Relaxed structures: Ca3BSbO3

In Ca3BSbO3, one O atom in 18 was replaced by P, S or Cl. All runs used one cell of 48 atoms, in which the atoms and the lattice relaxed.

Ca3BSbO3 (P63/mmc), relaxed in vdW-DF3-opt1 (Quantum ESPRESSO):
{"group": "P6_3/mmc", "cell": {"a": 5.11, "c": 12.612}, "sites": [["B", "2c", "1/3", "2/3", 0.25], ["Ca", "2b", 0, 0, 0.25], ["Ca", "4f", "1/3", "2/3", 0.6123], ["O", "6h", 0.0218, 0.5109, 0.25], ["Sb", "2a", 0, 0, 0]]}

P substituting for O in Ca3BSbO3 (P63/mmc), 1 in 18, spin-polarized, relaxed in r2SCAN (our DFT code):
{"group": "Amm2", "cell": {"a": 12.759, "b": 15.53, "c": 9.19}, "sites": [["B", "2a", 0, 0, 0.6695], ["B", "2b", 0.5, 0, 0.2742], ["B", "4d", 0, 0.1666, 0.1699], ["B", "4e", 0.5, 0.1709, 0.8353], ["Ca", "2a", 0, 0, 0.0099], ["Ca", "2b", 0.5, 0, 0.9809], ["Ca", "4c", 0.1352, 0, 0.3378], ["Ca", "4c", 0.3546, 0, 0.6881], ["Ca", "4d", 0, 0.1658, 0.5099], ["Ca", "4e", 0.5, 0.1753, 0.5206], ["Ca", "8f", 0.134, 0.1671, 0.8379], ["Ca", "8f", 0.3637, 0.1653, 0.1651], ["O", "2a", 0, 0, 0.5184], ["O", "4d", 0, 0.0771, 0.744], ["O", "4d", 0, 0.0896, 0.2449], ["O", "4d", 0, 0.1667, 0.0188], ["O", "4d", 0, 0.2437, 0.2446], ["O", "4e", 0.5, 0.0751, 0.1998], ["O", "4e", 0.5, 0.0914, 0.768], ["O", "4e", 0.5, 0.1766, 0.9835], ["O", "4e", 0.5, 0.2455, 0.753], ["P", "2b", 0.5, 0, 0.4746], ["Sb", "4c", 0.2462, 0, 0.0041], ["Sb", "8f", 0.249, 0.1665, 0.5039]]}

P substituting for O in Ca3BSbO3 (P63/mmc), 1 in 18, spin-polarized, relaxed in PBEsol (our DFT code):
{"group": "Amm2", "cell": {"a": 12.625, "b": 15.452, "c": 9.138}, "sites": [["B", "2a", 0, 0, 0.2759], ["B", "2b", 0.5, 0, 0.6694], ["B", "4d", 0, 0.1709, 0.8348], ["B", "4e", 0.5, 0.1666, 0.1697], ["Ca", "2a", 0, 0, 0.9811], ["Ca", "2b", 0.5, 0, 0.0106], ["Ca", "4c", 0.1464, 0, 0.6872], ["Ca", "4c", 0.3644, 0, 0.3382], ["Ca", "4d", 0, 0.1753, 0.5206], ["Ca", "4e", 0.5, 0.1665, 0.5105], ["Ca", "8f", 0.1369, 0.165, 0.1654], ["Ca", "8f", 0.3655, 0.167, 0.8378], ["O", "2b", 0.5, 0, 0.5172], ["O", "4d", 0, 0.0756, 0.2], ["O", "4d", 0, 0.0909, 0.7668], ["O", "4d", 0, 0.1767, 0.9842], ["O", "4d", 0, 0.2461, 0.752], ["O", "4e", 0.5, 0.0777, 0.7445], ["O", "4e", 0.5, 0.089, 0.2451], ["O", "4e", 0.5, 0.1668, 0.0175], ["O", "4e", 0.5, 0.2443, 0.2449], ["P", "2a", 0, 0, 0.4763], ["Sb", "4c", 0.2538, 0, 0.0043], ["Sb", "8f", 0.2512, 0.1665, 0.504]]}

P substituting for O in Ca3BSbO3 (P63/mmc), 1 in 18, spin-polarized, relaxed in r2SCAN+D3(BJ)-ATM (our DFT code):
{"group": "Amm2", "cell": {"a": 12.682, "b": 15.481, "c": 9.155}, "sites": [["B", "2a", 0, 0, 0.2748], ["B", "2b", 0.5, 0, 0.6695], ["B", "4d", 0, 0.1708, 0.8352], ["B", "4e", 0.5, 0.1666, 0.1698], ["Ca", "2a", 0, 0, 0.981], ["Ca", "2b", 0.5, 0, 0.0095], ["Ca", "4c", 0.146, 0, 0.6881], ["Ca", "4c", 0.3641, 0, 0.3378], ["Ca", "4d", 0, 0.1754, 0.5199], ["Ca", "4e", 0.5, 0.1659, 0.5092], ["Ca", "8f", 0.137, 0.1653, 0.1654], ["Ca", "8f", 0.3654, 0.1671, 0.8377], ["O", "2b", 0.5, 0, 0.518], ["O", "4d", 0, 0.0753, 0.2003], ["O", "4d", 0, 0.0913, 0.7675], ["O", "4d", 0, 0.1762, 0.9838], ["O", "4d", 0, 0.2458, 0.7533], ["O", "4e", 0.5, 0.0773, 0.7442], ["O", "4e", 0.5, 0.0895, 0.2451], ["O", "4e", 0.5, 0.1667, 0.0184], ["O", "4e", 0.5, 0.2438, 0.2449], ["P", "2a", 0, 0, 0.4753], ["Sb", "4c", 0.2537, 0, 0.0044], ["Sb", "8f", 0.251, 0.1665, 0.5038]]}

P substituting for O in Ca3BSbO3 (P63/mmc), 1 in 18, spin-polarized, relaxed in HSE06 (our DFT code):
{"group": "Amm2", "cell": {"a": 12.782, "b": 15.536, "c": 9.202}, "sites": [["B", "2a", 0, 0, 0.2732], ["B", "2b", 0.5, 0, 0.6695], ["B", "4d", 0, 0.171, 0.8352], ["B", "4e", 0.5, 0.1666, 0.1698], ["Ca", "2a", 0, 0, 0.9808], ["Ca", "2b", 0.5, 0, 0.0108], ["Ca", "4c", 0.1458, 0, 0.6887], ["Ca", "4c", 0.3649, 0, 0.3379], ["Ca", "4d", 0, 0.1753, 0.5211], ["Ca", "4e", 0.5, 0.1657, 0.5107], ["Ca", "8f", 0.1362, 0.1655, 0.1649], ["Ca", "8f", 0.3662, 0.1672, 0.838], ["O", "2b", 0.5, 0, 0.5189], ["O", "4d", 0, 0.0749, 0.1995], ["O", "4d", 0, 0.0914, 0.7691], ["O", "4d", 0, 0.1772, 0.9829], ["O", "4d", 0, 0.245, 0.7524], ["O", "4e", 0.5, 0.077, 0.7437], ["O", "4e", 0.5, 0.0898, 0.2444], ["O", "4e", 0.5, 0.1667, 0.0193], ["O", "4e", 0.5, 0.2435, 0.2442], ["P", "2a", 0, 0, 0.4742], ["Sb", "4c", 0.2539, 0, 0.0041], ["Sb", "8f", 0.2508, 0.1661, 0.5037]]}

S substituting for O in Ca3BSbO3 (P63/mmc), 1 in 18, relaxed in r2SCAN (our DFT code):
{"group": "Amm2", "cell": {"a": 12.801, "b": 15.508, "c": 9.083}, "sites": [["B", "2a", 0, 0, 0.2848], ["B", "2b", 0.5, 0, 0.6701], ["B", "4d", 0, 0.1691, 0.8331], ["B", "4e", 0.5, 0.1664, 0.1699], ["Ca", "2a", 0, 0, 0.9839], ["Ca", "2b", 0.5, 0, 0.0056], ["Ca", "4c", 0.1494, 0, 0.6849], ["Ca", "4c", 0.3649, 0, 0.3374], ["Ca", "4d", 0, 0.175, 0.5132], ["Ca", "4e", 0.5, 0.1663, 0.5068], ["Ca", "8f", 0.1376, 0.1665, 0.1643], ["Ca", "8f", 0.3657, 0.1677, 0.8372], ["O", "2b", 0.5, 0, 0.5178], ["O", "4d", 0, 0.0761, 0.2144], ["O", "4d", 0, 0.0901, 0.7638], ["O", "4d", 0, 0.1738, 0.9836], ["O", "4d", 0, 0.2444, 0.7517], ["O", "4e", 0.5, 0.0771, 0.7458], ["O", "4e", 0.5, 0.0895, 0.246], ["O", "4e", 0.5, 0.1664, 0.0177], ["O", "4e", 0.5, 0.2435, 0.2457], ["S", "2a", 0, 0, 0.4823], ["Sb", "4c", 0.2528, 0, 0.0049], ["Sb", "8f", 0.2512, 0.1671, 0.5029]]}

S substituting for O in Ca3BSbO3 (P63/mmc), 1 in 18, relaxed in PBEsol (our DFT code):
{"group": "Amm2", "cell": {"a": 12.658, "b": 15.432, "c": 9.04}, "sites": [["B", "2a", 0, 0, 0.67], ["B", "2b", 0.5, 0, 0.2856], ["B", "4d", 0, 0.1664, 0.1698], ["B", "4e", 0.5, 0.169, 0.8328], ["Ca", "2a", 0, 0, 0.0059], ["Ca", "2b", 0.5, 0, 0.9843], ["Ca", "4c", 0.1357, 0, 0.3374], ["Ca", "4c", 0.35, 0, 0.6854], ["Ca", "4d", 0, 0.1662, 0.5071], ["Ca", "4e", 0.5, 0.1747, 0.5132], ["Ca", "8f", 0.1349, 0.1678, 0.8373], ["Ca", "8f", 0.3619, 0.1666, 0.1642], ["O", "2a", 0, 0, 0.5167], ["O", "4d", 0, 0.0776, 0.7462], ["O", "4d", 0, 0.089, 0.2464], ["O", "4d", 0, 0.1663, 0.0165], ["O", "4d", 0, 0.244, 0.246], ["O", "4e", 0.5, 0.0767, 0.2142], ["O", "4e", 0.5, 0.0893, 0.7632], ["O", "4e", 0.5, 0.1739, 0.9843], ["O", "4e", 0.5, 0.2448, 0.7506], ["S", "2b", 0.5, 0, 0.4837], ["Sb", "4c", 0.2473, 0, 0.0052], ["Sb", "8f", 0.249, 0.1669, 0.5028]]}

S substituting for O in Ca3BSbO3 (P63/mmc), 1 in 18, relaxed in vdW-DF3-opt1 (Quantum ESPRESSO):
{"group": "Amm2", "cell": {"a": 12.624, "b": 15.436, "c": 9.039}, "sites": [["B", "2a", 0, 0, 0.2863], ["B", "2b", 0.5, 0, 0.67], ["B", "4d", 0, 0.1689, 0.8327], ["B", "4e", 0.5, 0.1664, 0.1699], ["Ca", "2a", 0, 0, 0.9845], ["Ca", "2b", 0.5, 0, 0.0055], ["Ca", "4c", 0.1506, 0, 0.6856], ["Ca", "4c", 0.3635, 0, 0.3375], ["Ca", "4d", 0, 0.1748, 0.5119], ["Ca", "4e", 0.5, 0.1663, 0.5066], ["Ca", "8f", 0.1388, 0.1666, 0.1643], ["Ca", "8f", 0.3644, 0.1677, 0.8372], ["O", "2b", 0.5, 0, 0.5165], ["O", "4d", 0, 0.0768, 0.215], ["O", "4d", 0, 0.0892, 0.7627], ["O", "4d", 0, 0.1734, 0.9845], ["O", "4d", 0, 0.2449, 0.751], ["O", "4e", 0.5, 0.0777, 0.7464], ["O", "4e", 0.5, 0.0889, 0.2466], ["O", "4e", 0.5, 0.1663, 0.0163], ["O", "4e", 0.5, 0.2441, 0.2462], ["S", "2a", 0, 0, 0.4842], ["Sb", "4c", 0.2527, 0, 0.0054], ["Sb", "8f", 0.251, 0.167, 0.5027]]}

S substituting for O in Ca3BSbO3 (P63/mmc), 1 in 18, relaxed in r2SCAN+D3(BJ)-ATM (our DFT code):
{"group": "Amm2", "cell": {"a": 12.725, "b": 15.456, "c": 9.052}, "sites": [["B", "2a", 0, 0, 0.2853], ["B", "2b", 0.5, 0, 0.67], ["B", "4d", 0, 0.169, 0.833], ["B", "4e", 0.5, 0.1664, 0.1699], ["Ca", "2a", 0, 0, 0.984], ["Ca", "2b", 0.5, 0, 0.0056], ["Ca", "4c", 0.1499, 0, 0.6851], ["Ca", "4c", 0.3643, 0, 0.3374], ["Ca", "4d", 0, 0.175, 0.5125], ["Ca", "4e", 0.5, 0.1663, 0.5065], ["Ca", "8f", 0.1382, 0.1665, 0.1645], ["Ca", "8f", 0.3651, 0.1677, 0.8371], ["O", "2b", 0.5, 0, 0.5174], ["O", "4d", 0, 0.0763, 0.2148], ["O", "4d", 0, 0.0899, 0.7634], ["O", "4d", 0, 0.1735, 0.9839], ["O", "4d", 0, 0.2446, 0.7518], ["O", "4e", 0.5, 0.0772, 0.7459], ["O", "4e", 0.5, 0.0894, 0.2461], ["O", "4e", 0.5, 0.1663, 0.0173], ["O", "4e", 0.5, 0.2436, 0.2458], ["S", "2a", 0, 0, 0.4829], ["Sb", "4c", 0.2527, 0, 0.0051], ["Sb", "8f", 0.2512, 0.1671, 0.5028]]}

S substituting for O in Ca3BSbO3 (P63/mmc), 1 in 18, relaxed in HSE06 (our DFT code):
{"group": "Amm2", "cell": {"a": 12.826, "b": 15.518, "c": 9.09}, "sites": [["B", "2a", 0, 0, 0.2843], ["B", "2b", 0.5, 0, 0.67], ["B", "4d", 0, 0.1692, 0.8332], ["B", "4e", 0.5, 0.1664, 0.1699], ["Ca", "2a", 0, 0, 0.9836], ["Ca", "2b", 0.5, 0, 0.0057], ["Ca", "4c", 0.1496, 0, 0.6846], ["Ca", "4c", 0.3651, 0, 0.3373], ["Ca", "4d", 0, 0.1749, 0.5142], ["Ca", "4e", 0.5, 0.1663, 0.5071], ["Ca", "8f", 0.1374, 0.1664, 0.1644], ["Ca", "8f", 0.3658, 0.1678, 0.8372], ["O", "2b", 0.5, 0, 0.5182], ["O", "4d", 0, 0.0759, 0.2141], ["O", "4d", 0, 0.0903, 0.7646], ["O", "4d", 0, 0.1744, 0.9832], ["O", "4d", 0, 0.2441, 0.7515], ["O", "4e", 0.5, 0.0769, 0.7455], ["O", "4e", 0.5, 0.0897, 0.2457], ["O", "4e", 0.5, 0.1664, 0.0181], ["O", "4e", 0.5, 0.2433, 0.2454], ["S", "2a", 0, 0, 0.482], ["Sb", "4c", 0.2529, 0, 0.0047], ["Sb", "8f", 0.2512, 0.1671, 0.5029]]}

Cl substituting for O in Ca3BSbO3 (P63/mmc), 1 in 18, spin-polarized, relaxed in r2SCAN (our DFT code):
{"group": "Amm2", "cell": {"a": 12.776, "b": 15.477, "c": 9.04}, "sites": [["B", "2a", 0, 0, 0.2818], ["B", "2b", 0.5, 0, 0.6703], ["B", "4d", 0, 0.1674, 0.83], ["B", "4e", 0.5, 0.1666, 0.1702], ["Ca", "2a", 0, 0, 0.9789], ["Ca", "2b", 0.5, 0, 0.0055], ["Ca", "4c", 0.1563, 0, 0.6874], ["Ca", "4c", 0.3641, 0, 0.3372], ["Ca", "4d", 0, 0.1805, 0.5091], ["Ca", "4e", 0.5, 0.166, 0.506], ["Ca", "8f", 0.1417, 0.1663, 0.1651], ["Ca", "8f", 0.3651, 0.1674, 0.8372], ["Cl", "2a", 0, 0, 0.4874], ["O", "2b", 0.5, 0, 0.5175], ["O", "4d", 0, 0.0779, 0.2255], ["O", "4d", 0, 0.0894, 0.7561], ["O", "4d", 0, 0.169, 0.9821], ["O", "4d", 0, 0.2445, 0.7526], ["O", "4e", 0.5, 0.0771, 0.7464], ["O", "4e", 0.5, 0.0896, 0.2466], ["O", "4e", 0.5, 0.1665, 0.0175], ["O", "4e", 0.5, 0.2437, 0.2462], ["Sb", "4c", 0.2516, 0, 0.0073], ["Sb", "8f", 0.2491, 0.1662, 0.5024]]}

Cl substituting for O in Ca3BSbO3 (P63/mmc), 1 in 18, spin-polarized, relaxed in PBEsol (our DFT code):
{"group": "Amm2", "cell": {"a": 12.63, "b": 15.402, "c": 8.995}, "sites": [["B", "2a", 0, 0, 0.2831], ["B", "2b", 0.5, 0, 0.6705], ["B", "4d", 0, 0.1672, 0.8294], ["B", "4e", 0.5, 0.1666, 0.1702], ["Ca", "2a", 0, 0, 0.9796], ["Ca", "2b", 0.5, 0, 0.0056], ["Ca", "4c", 0.1568, 0, 0.6878], ["Ca", "4c", 0.3636, 0, 0.3371], ["Ca", "4d", 0, 0.1804, 0.5084], ["Ca", "4e", 0.5, 0.1659, 0.5065], ["Ca", "8f", 0.142, 0.1664, 0.1648], ["Ca", "8f", 0.3645, 0.1676, 0.8375], ["Cl", "2a", 0, 0, 0.4883], ["O", "2b", 0.5, 0, 0.5166], ["O", "4d", 0, 0.0785, 0.2253], ["O", "4d", 0, 0.0886, 0.7554], ["O", "4d", 0, 0.1691, 0.9827], ["O", "4d", 0, 0.2448, 0.7512], ["O", "4e", 0.5, 0.0777, 0.7471], ["O", "4e", 0.5, 0.0891, 0.2471], ["O", "4e", 0.5, 0.1666, 0.0164], ["O", "4e", 0.5, 0.2443, 0.2467], ["Sb", "4c", 0.2516, 0, 0.0077], ["Sb", "8f", 0.249, 0.1658, 0.5022]]}

Cl substituting for O in Ca3BSbO3 (P63/mmc), 1 in 18, spin-polarized, relaxed in r2SCAN+D3(BJ)-ATM (our DFT code):
{"group": "Amm2", "cell": {"a": 12.7, "b": 15.426, "c": 9.008}, "sites": [["B", "2a", 0, 0, 0.2824], ["B", "2b", 0.5, 0, 0.6704], ["B", "4d", 0, 0.1673, 0.8298], ["B", "4e", 0.5, 0.1666, 0.1703], ["Ca", "2a", 0, 0, 0.9792], ["Ca", "2b", 0.5, 0, 0.0055], ["Ca", "4c", 0.1567, 0, 0.6875], ["Ca", "4c", 0.3635, 0, 0.3371], ["Ca", "4d", 0, 0.1803, 0.5082], ["Ca", "4e", 0.5, 0.166, 0.506], ["Ca", "8f", 0.1422, 0.1665, 0.1649], ["Ca", "8f", 0.3645, 0.1675, 0.8373], ["Cl", "2a", 0, 0, 0.4878], ["O", "2b", 0.5, 0, 0.5173], ["O", "4d", 0, 0.0781, 0.2259], ["O", "4d", 0, 0.0892, 0.7557], ["O", "4d", 0, 0.1688, 0.9823], ["O", "4d", 0, 0.2446, 0.7523], ["O", "4e", 0.5, 0.0773, 0.7467], ["O", "4e", 0.5, 0.0895, 0.2468], ["O", "4e", 0.5, 0.1666, 0.0172], ["O", "4e", 0.5, 0.2438, 0.2465], ["Sb", "4c", 0.2517, 0, 0.0075], ["Sb", "8f", 0.2491, 0.166, 0.5022]]}
